Relaxed structures: Cmcm Pd3S(110) on Fm-3m TaN(100)

2 cells of Pd3S(110) on 6 of TaN(100), with [001] along [011]; the film is strained by +2.2% and −1.5% in the plane and −0.2% along its normal. The learned potential PET-MAD placed the film on the substrate, for up to three pairs of terminations. DFT then relaxed up to 6 Å on each side of the interface, with the rest of the substrate held and the rest of the film rigid, and the same atoms of each slab alone.

The interface (36 N, 36 Pd, 12 S and 36 Ta atoms), relaxed in r2SCAN+rVV10:
120
Lattice="6.2063 0 0 0 9.3095 0 0 0 40.32" pbc="T T F"
N 2.826 3.003 7.448
N 5.929 3.003 7.448
N 2.826 6.106 7.448
N 5.929 6.106 7.448
N 2.826 9.209 7.448
N 5.929 9.209 7.448
Ta 1.272 1.448 7.81
Ta 4.376 1.448 7.81
Ta 1.272 4.551 7.81
Ta 4.376 4.551 7.81
Ta 1.272 7.654 7.81
Ta 4.376 7.654 7.81
Ta 2.865 3.025 9.735
Ta 5.969 3.025 9.735
Ta 2.865 6.128 9.735
Ta 5.969 6.128 9.735
Ta 2.865 9.231 9.735
Ta 5.969 9.231 9.735
N 1.314 1.476 9.986
N 4.418 1.476 9.986
N 1.314 4.58 9.986
N 4.418 4.58 9.986
N 1.314 7.683 9.986
N 4.418 7.683 9.986
N 2.802 3.01 11.99
N 5.905 3.01 11.99
N 2.802 6.114 11.99
N 5.905 6.114 11.99
N 2.802 9.217 11.99
N 5.905 9.217 11.99
Ta 1.259 1.462 12.201
Ta 4.362 1.462 12.201
Ta 1.259 4.565 12.201
Ta 4.362 4.565 12.201
Ta 1.259 7.668 12.201
Ta 4.362 7.668 12.201
Ta 2.959 3.019 14.249
Ta 5.748 3.007 14.203
Ta 2.686 6.165 14.186
Ta 2.812 9.218 14.181
Ta 5.921 9.227 14.199
N 1.261 1.54 14.348
N 1.255 4.425 14.341
N 4.37 4.748 14.346
Ta 6.065 6.163 14.267
N 4.373 7.653 14.437
N 4.348 1.354 14.484
N 1.264 7.786 14.523
N 5.942 3.138 16.415
N 2.927 6.144 16.399
Ta 1.13 1.505 16.517
N 2.78 2.957 16.451
Ta 4.276 4.471 16.494
Ta 1.352 4.662 16.527
N 5.872 6.115 16.542
N 5.971 9.133 16.511
N 2.796 9.279 16.469
Ta 4.451 1.465 16.704
Ta 1.336 7.58 16.738
Ta 4.356 7.711 16.732
Ta 5.814 2.949 18.623
N 1.346 4.454 18.605
N 4.41 4.605 18.621
Ta 2.887 6.158 18.647
N 1.262 1.51 18.652
Ta 2.715 9.286 18.657
Ta 5.748 0.036 18.825
N 4.088 1.702 18.808
Ta 6.153 6.193 18.766
N 1.195 7.889 18.925
N 4.457 7.57 18.954
Ta 2.594 2.965 19.534
Pd 3.748 4.771 20.874
Pd 3.786 8.937 20.878
Pd 1.884 6.947 21.039
Pd 0.293 3.038 21.205
S 0.036 0.727 21.254
S 0.058 5.478 21.326
Pd 3.011 2.241 21.894
Pd 4.078 6.956 22.666
Pd 1.713 9.229 22.717
Pd 1.881 4.715 22.852
Pd 4.96 0.318 23.134
Pd 5.035 4.407 23.159
Pd 0.396 6.98 23.655
Pd 0.673 2.343 23.827
S 3.261 8.487 24.282
S 3.278 3.773 24.38
Pd 3.161 1.494 24.897
Pd 3.129 6.074 24.994
Pd 0.299 0.084 25.348
Pd 0.288 4.8 25.352
S 0.121 2.568 26.016
S 0.129 7.183 25.957
Pd 3.224 3.813 26.639
Pd 3.224 8.468 26.639
Pd 1.676 1.5 27.303
Pd 4.78 1.502 27.302
Pd 1.676 6.155 27.303
Pd 4.78 6.157 27.302
Pd 0.121 3.861 27.992
Pd 0.121 8.516 27.992
S 3.229 0.469 28.661
S 3.229 5.123 28.661
Pd 3.222 2.867 29.25
Pd 3.222 7.522 29.25
Pd 0.131 1.608 29.596
Pd 0.131 6.263 29.596
S 0.126 3.994 30.317
S 0.126 8.649 30.317
Pd 3.225 0.63 31.003
Pd 3.225 5.285 31.003
Pd 1.7 3.018 31.619
Pd 4.748 3.018 31.609
Pd 1.7 7.672 31.619
Pd 4.748 7.673 31.609
Pd 0.112 0.73 32.15
Pd 0.112 5.385 32.15
S 3.23 1.864 32.912
S 3.23 6.519 32.912

The strained slab of Cmcm Pd3S(110) alone (36 Pd and 12 S atoms), relaxed in r2SCAN+rVV10:
48
Lattice="6.2063 0 0 0 9.3095 0 0 0 25.6" pbc="T T F"
Pd 3.793 0.03 6.866
Pd 3.794 4.686 6.865
S 6.112 0.334 7.108
Pd 6.052 2.627 7.147
S 6.112 4.989 7.108
Pd 6.051 7.282 7.147
Pd 3.358 2.288 8.316
Pd 3.358 6.942 8.317
Pd 1.639 4.544 8.693
Pd 1.639 9.199 8.693
Pd 5.016 4.565 9.166
Pd 5.015 9.22 9.166
Pd 0.384 2.22 9.714
Pd 0.384 6.875 9.714
S 3.21 3.666 10.207
S 3.209 8.321 10.207
Pd 3.15 1.291 10.867
Pd 3.15 5.945 10.867
Pd 0.313 4.626 11.32
Pd 0.313 9.28 11.32
S 0.157 2.407 11.944
S 0.157 7.062 11.943
Pd 3.256 3.661 12.567
Pd 3.256 8.316 12.567
Pd 1.708 1.348 13.231
Pd 4.811 1.35 13.231
Pd 1.708 6.002 13.231
Pd 4.811 6.005 13.231
Pd 0.152 3.709 13.92
Pd 0.152 8.364 13.92
S 3.26 0.316 14.589
S 3.26 4.971 14.589
Pd 3.253 2.714 15.178
Pd 3.253 7.369 15.178
Pd 0.162 1.455 15.525
Pd 0.162 6.11 15.525
S 0.158 3.841 16.245
S 0.158 8.496 16.245
Pd 3.256 0.478 16.931
Pd 3.256 5.133 16.931
Pd 1.731 2.865 17.547
Pd 4.78 2.865 17.537
Pd 1.731 7.52 17.547
Pd 4.78 7.52 17.537
Pd 0.143 0.577 18.078
Pd 0.143 5.232 18.078
S 3.262 1.712 18.84
S 3.262 6.366 18.84

The interface (36 N, 36 Pd, 12 S and 36 Ta atoms), relaxed in r2SCAN+rVV10:
120
Lattice="6.2063 0 0 0 9.3095 0 0 0 40.32" pbc="T T F"
N 2.826 3.003 7.38
N 5.929 3.003 7.38
N 2.826 6.106 7.38
N 5.929 6.106 7.38
N 2.826 9.209 7.38
N 5.929 9.209 7.38
Ta 1.272 1.448 7.742
Ta 4.376 1.448 7.742
Ta 1.272 4.551 7.742
Ta 4.376 4.551 7.742
Ta 1.272 7.654 7.742
Ta 4.376 7.654 7.742
Ta 2.865 3.025 9.667
Ta 5.969 3.025 9.667
Ta 2.865 6.128 9.667
Ta 5.969 6.128 9.667
Ta 2.865 9.231 9.667
Ta 5.969 9.231 9.667
N 1.314 1.476 9.918
N 4.418 1.476 9.918
N 1.314 4.58 9.918
N 4.418 4.58 9.918
N 1.314 7.683 9.918
N 4.418 7.683 9.918
N 2.802 3.01 11.921
N 5.905 3.01 11.921
N 2.802 6.114 11.921
N 5.905 6.114 11.921
N 2.802 9.217 11.921
N 5.905 9.217 11.921
Ta 1.259 1.462 12.133
Ta 4.362 1.462 12.133
Ta 1.259 4.565 12.133
Ta 4.362 4.565 12.133
Ta 1.259 7.668 12.133
Ta 4.362 7.668 12.133
Ta 5.769 2.978 14.128
Ta 2.7 6.135 14.104
Ta 2.83 9.208 14.13
Ta 5.911 9.228 14.112
Ta 2.952 3.017 14.208
Ta 6.067 6.14 14.188
N 1.272 1.509 14.31
N 1.244 4.407 14.279
N 4.39 4.711 14.303
N 4.378 7.634 14.35
N 4.344 1.36 14.428
N 1.26 7.789 14.394
N 2.959 6.158 16.301
N 2.762 2.922 16.417
N 5.958 3.146 16.384
Ta 1.352 4.713 16.44
N 5.913 6.117 16.396
N 5.954 9.096 16.429
N 2.772 9.264 16.409
Ta 1.038 1.448 16.488
Ta 4.327 4.545 16.508
Ta 4.448 1.451 16.631
Ta 1.338 7.529 16.581
Ta 4.347 7.708 16.649
N 1.349 1.315 18.505
N 1.172 4.581 18.514
Ta 2.897 3.036 18.615
Ta 5.78 2.961 18.594
Ta 2.885 6.049 18.578
N 4.561 4.651 18.654
N 1.198 7.609 18.669
Ta 2.961 9.104 18.654
N 4.594 7.455 18.812
N 4.258 1.457 18.881
Ta 5.768 9.206 18.854
Ta 6.095 6.036 19.398
Pd 1.087 1.972 20.516
S 2.963 3.717 20.99
Pd 2.318 5.906 21.149
S 2.842 8.826 21.129
Pd 5.42 0.344 21.357
Pd 5.865 5.341 21.701
Pd 4.646 2.896 22.31
Pd 4.288 7.539 22.42
Pd 1.132 7.912 22.358
Pd 1.476 3.269 22.708
Pd 2.879 0.807 23.061
Pd 3.435 5.209 23.463
S 6.083 2.209 23.919
S 5.929 6.873 23.872
Pd 5.86 9.227 24.34
Pd 5.928 4.543 24.47
Pd 2.736 7.854 24.754
Pd 3.151 3.009 24.891
S 2.808 0.843 25.434
S 2.761 5.656 25.551
Pd 5.889 2.22 26.161
Pd 5.889 6.875 26.161
Pd 1.238 4.564 26.825
Pd 4.341 4.562 26.825
Pd 1.238 9.219 26.825
Pd 4.341 9.217 26.825
Pd 2.798 2.245 27.488
Pd 2.798 6.899 27.488
S 5.895 3.546 28.172
S 5.895 8.201 28.172
Pd 5.892 1.306 28.774
Pd 5.892 5.96 28.774
Pd 2.786 4.632 29.126
Pd 2.786 9.286 29.126
S 2.796 2.353 29.813
S 2.796 7.008 29.813
Pd 5.899 3.707 30.427
Pd 5.899 8.362 30.427
Pd 1.268 1.332 31.13
Pd 4.316 1.325 31.132
Pd 1.268 5.987 31.13
Pd 4.316 5.98 31.132
Pd 2.795 3.668 31.705
Pd 2.795 8.322 31.705
S 5.898 0.365 32.582
S 5.898 5.02 32.582
Pd 5.888 2.741 32.925
Pd 5.888 7.396 32.925

The strained slab of Cmcm Pd3S(110) alone (36 Pd and 12 S atoms), relaxed in r2SCAN+rVV10:
48
Lattice="6.2063 0 0 0 9.3095 0 0 0 25.6" pbc="T T F"
Pd 3.071 1.683 6.694
Pd 2.732 6.338 6.694
S 2.902 4.067 7.007
S 2.901 8.722 7.007
Pd 5.749 0.81 7.94
Pd 0.052 5.465 7.94
Pd 1.389 3.063 8.457
Pd 4.469 3.286 8.532
Pd 4.415 7.718 8.458
Pd 1.334 7.94 8.531
Pd 3.01 0.817 9.214
Pd 2.794 5.471 9.214
S 6.003 2.151 9.786
S 6.007 6.806 9.786
Pd 6.051 4.507 10.505
Pd 5.963 9.162 10.505
Pd 2.874 3.194 10.84
Pd 2.929 7.849 10.84
S 2.901 0.947 11.465
S 2.907 5.602 11.466
Pd 6.003 2.228 12.13
Pd 6.003 6.883 12.13
Pd 1.352 4.572 12.794
Pd 4.455 4.57 12.794
Pd 1.352 9.227 12.794
Pd 4.455 9.225 12.794
Pd 2.912 2.252 13.458
Pd 2.912 6.907 13.458
S 6.009 3.554 14.141
S 6.009 8.209 14.141
Pd 6.007 1.313 14.744
Pd 6.007 5.968 14.744
Pd 2.901 4.64 15.095
Pd 2.901 9.294 15.095
S 2.91 2.361 15.783
S 2.91 7.016 15.783
Pd 6.013 3.715 16.397
Pd 6.013 8.37 16.397
Pd 1.383 1.34 17.1
Pd 4.431 1.333 17.102
Pd 1.383 5.995 17.1
Pd 4.431 5.988 17.102
Pd 2.91 3.676 17.675
Pd 2.91 8.33 17.675
S 6.013 0.373 18.552
S 6.013 5.028 18.552
Pd 6.003 2.749 18.895
Pd 6.003 7.404 18.895

The interface (36 N, 36 Pd, 12 S and 36 Ta atoms), relaxed in r2SCAN+rVV10:
120
Lattice="6.2063 0 0 0 9.3095 0 0 0 40.32" pbc="T T F"
N 2.826 3.003 7.409
N 5.929 3.003 7.409
N 2.826 6.106 7.409
N 5.929 6.106 7.409
N 2.826 9.209 7.409
N 5.929 9.209 7.409
Ta 1.272 1.448 7.771
Ta 4.376 1.448 7.771
Ta 1.272 4.551 7.771
Ta 4.376 4.551 7.771
Ta 1.272 7.654 7.771
Ta 4.376 7.654 7.771
Ta 2.865 3.025 9.696
Ta 5.969 3.025 9.696
Ta 2.865 6.128 9.696
Ta 5.969 6.128 9.696
Ta 2.865 9.231 9.696
Ta 5.969 9.231 9.696
N 1.314 1.476 9.947
N 4.418 1.476 9.947
N 1.314 4.58 9.947
N 4.418 4.58 9.947
N 1.314 7.683 9.947
N 4.418 7.683 9.947
N 2.802 3.01 11.951
N 5.905 3.01 11.951
N 2.802 6.114 11.951
N 5.905 6.114 11.951
N 2.802 9.217 11.951
N 5.905 9.217 11.951
Ta 1.259 1.462 12.162
Ta 4.362 1.462 12.162
Ta 1.259 4.565 12.162
Ta 4.362 4.565 12.162
Ta 1.259 7.668 12.162
Ta 4.362 7.668 12.162
Ta 6.018 3.121 14.136
Ta 2.695 6.175 14.149
Ta 2.91 2.924 14.168
Ta 6.075 6.072 14.2
Ta 5.811 9.207 14.179
Ta 2.949 9.252 14.223
N 4.378 4.618 14.342
N 4.412 7.522 14.314
N 1.269 1.424 14.374
N 4.499 1.548 14.424
N 1.403 4.496 14.414
N 1.261 7.816 14.385
N 2.816 2.944 16.366
N 5.998 3.166 16.409
N 2.897 6.073 16.372
N 5.974 6.122 16.385
N 2.901 0.049 16.472
Ta 4.355 7.662 16.494
N 5.92 9.163 16.459
Ta 1.166 1.482 16.631
Ta 4.372 4.544 16.63
Ta 1.4 7.667 16.611
Ta 4.516 1.586 16.655
Ta 1.376 4.599 16.673
Ta 2.885 3.055 18.63
Ta 2.78 6.256 18.618
N 4.526 7.598 18.55
Ta 6.023 2.968 18.723
N 4.5 4.727 18.703
N 1.042 7.547 18.679
Ta 2.71 9.177 18.659
N 4.369 1.378 18.764
N 1.186 4.711 18.783
Ta 6.008 9.255 18.817
N 1.354 1.481 18.879
Ta 5.912 6.117 19.513
S 2.854 7.739 20.835
S 2.912 3.036 21.022
Pd 5.996 4.072 21.327
Pd 5.902 8.808 21.306
Pd 4.498 6.454 21.838
Pd 1.22 6.486 21.876
Pd 1.331 1.805 22.105
Pd 4.483 1.827 22.11
Pd 2.858 4.41 22.799
Pd 2.939 8.922 22.79
S 6.01 0.902 23.507
S 5.964 5.585 23.461
Pd 5.992 3.306 24.039
Pd 5.968 7.919 23.994
Pd 2.894 2.092 24.403
Pd 2.872 6.721 24.397
S 2.882 4.484 25.108
S 2.89 9.137 25.094
Pd 5.983 1.052 25.765
Pd 5.971 5.709 25.751
Pd 1.325 3.424 26.403
Pd 4.428 3.422 26.403
Pd 1.325 8.079 26.403
Pd 4.428 8.076 26.403
Pd 2.885 1.104 27.066
Pd 2.885 5.759 27.066
S 5.992 2.39 27.743
S 5.992 7.045 27.743
Pd 6.161 0.161 28.334
Pd 6.161 4.816 28.334
Pd 2.748 3.456 28.775
Pd 2.748 8.111 28.775
S 2.851 1.112 29.43
S 2.851 5.767 29.43
Pd 0.068 2.552 29.964
Pd 0.068 7.207 29.964
Pd 4.638 0.182 30.493
Pd 4.638 4.836 30.493
Pd 1.335 0.228 30.96
Pd 1.335 4.883 30.96
Pd 3.095 2.468 31.318
Pd 3.095 7.123 31.318
Pd 5.711 2.135 32.514
S 5.81 4.434 32.541
Pd 5.711 6.79 32.514
S 5.81 9.089 32.541
Pd 3.508 0.013 32.885
Pd 3.508 4.668 32.885

The strained slab of Cmcm Pd3S(110) alone (36 Pd and 12 S atoms), relaxed in r2SCAN+rVV10:
48
Lattice="6.2063 0 0 0 9.3095 0 0 0 25.6" pbc="T T F"
S 3.028 3.273 6.795
S 2.667 7.928 6.799
Pd 5.577 4.372 7.501
Pd 0.168 9.027 7.509
Pd 4.4 1.924 8.034
Pd 1.31 6.571 8.049
Pd 1.373 2.236 8.069
Pd 4.336 6.881 8.053
Pd 2.961 4.5 8.697
Pd 2.766 9.158 8.699
S 6.03 1.082 9.331
S 5.873 5.737 9.331
Pd 5.909 3.446 10.049
Pd 5.969 8.102 10.05
Pd 2.902 2.213 10.39
Pd 2.825 6.868 10.387
S 2.849 4.585 11.033
S 2.863 9.239 11.033
Pd 5.98 1.179 11.657
Pd 5.92 5.831 11.659
Pd 1.297 3.55 12.35
Pd 1.297 8.204 12.35
Pd 4.4 3.547 12.35
Pd 4.4 8.202 12.35
Pd 2.857 1.23 13.014
Pd 2.857 5.885 13.014
S 5.964 2.516 13.69
S 5.964 7.17 13.69
Pd 6.133 0.287 14.281
Pd 6.133 4.941 14.281
Pd 2.721 3.582 14.722
Pd 2.721 8.236 14.722
S 2.823 1.238 15.377
S 2.823 5.892 15.377
Pd 0.04 2.678 15.911
Pd 0.04 7.332 15.911
Pd 4.61 0.307 16.441
Pd 4.61 4.962 16.441
Pd 1.307 0.354 16.907
Pd 1.307 5.009 16.907
Pd 3.067 2.594 17.265
Pd 3.067 7.248 17.265
Pd 5.683 2.261 18.461
S 5.782 4.56 18.488
Pd 5.683 6.915 18.461
S 5.782 9.214 18.488
Pd 3.48 0.139 18.832
Pd 3.48 4.794 18.832
